Relaxed structures from a DFT study of one Ru atom on free-standing monolayer 1H-WSe2 with two Se vacancies, one in each face and as close as they can be

They can include metastable forms and reference structures, such as a clean host or a free molecule. Learned potentials proposed many of the starting structures, and made any amorphous part.

A slab (RuSe52W27), relaxed in r2SCAN+rVV10:
80
Lattice="14.8463 8.5715 0 -14.8463 8.5715 0 0 0 17" pbc="T T F"
Se -4.933 2.847 6.678
Se -1.598 2.757 6.691
Se 1.595 2.757 6.69
Se 4.93 2.847 6.677
Se -9.921 5.729 6.678
Se -6.602 5.715 6.679
Se -3.287 5.686 6.678
Se -0.001 5.684 6.684
Se 3.284 5.686 6.678
Se 6.599 5.716 6.678
Se 9.918 5.729 6.678
Se -11.664 8.573 6.678
Se -8.285 8.577 6.68
Se -4.951 8.572 6.68
Se -1.65 8.569 6.68
Se 1.647 8.569 6.68
Se 4.949 8.572 6.68
Se 8.282 8.577 6.68
Se 11.662 8.573 6.679
Se -6.598 11.431 6.678
Se -0.001 11.448 6.676
Se 6.596 11.431 6.678
Se -3.282 11.454 6.679
Se 3.279 11.454 6.679
Se -1.594 14.381 6.688
Se 1.591 14.381 6.688
W -6.593 3.806 8.341
W -3.28 3.773 8.343
W 3.278 3.773 8.342
W 6.591 3.807 8.34
W -11.577 6.688 8.349
W -8.263 6.67 8.341
W -4.942 6.657 8.34
W -1.647 6.653 8.343
W 1.645 6.653 8.343
W 4.939 6.657 8.34
W 8.261 6.67 8.341
W 11.575 6.687 8.349
W -9.95 9.523 8.343
W -6.614 9.522 8.34
W -3.297 9.536 8.341
W -0.001 9.532 8.341
W 3.294 9.536 8.34
W 6.611 9.522 8.34
W 9.947 9.523 8.343
W -4.941 12.393 8.34
W -1.63 12.42 8.341
W 1.627 12.419 8.341
W 4.938 12.393 8.34
W -0.001 3.766 8.351
W -13.375 9.41 8.36
W 13.374 9.41 8.361
W -0.002 15.453 8.36
Se -1.612 2.759 10.007
Se 1.609 2.758 10.007
Se -4.938 2.85 10.005
Se 4.936 2.85 10.004
Se -9.912 5.723 10.007
Se -6.601 5.716 10.002
Se -3.291 5.689 10.005
Se -0.001 5.694 10.007
Se 3.288 5.689 10.004
Se 6.598 5.716 10.002
Se 9.909 5.723 10.008
Se -11.659 8.578 10.017
Se -8.28 8.576 10.002
Se -4.952 8.572 9.999
Se -1.651 8.57 10.003
Se 1.648 8.57 10.003
Se 4.949 8.572 9.999
Se 8.278 8.576 10.003
Se 11.657 8.577 10.017
Se -6.599 11.43 10.002
Se -0.001 11.445 10.004
Se 6.596 11.43 10.002
Se -3.284 11.452 10.003
Se 3.281 11.451 10.002
Se -1.594 14.375 10.006
Se 1.592 14.375 10.006
Ru 0.001 17.128 10.324
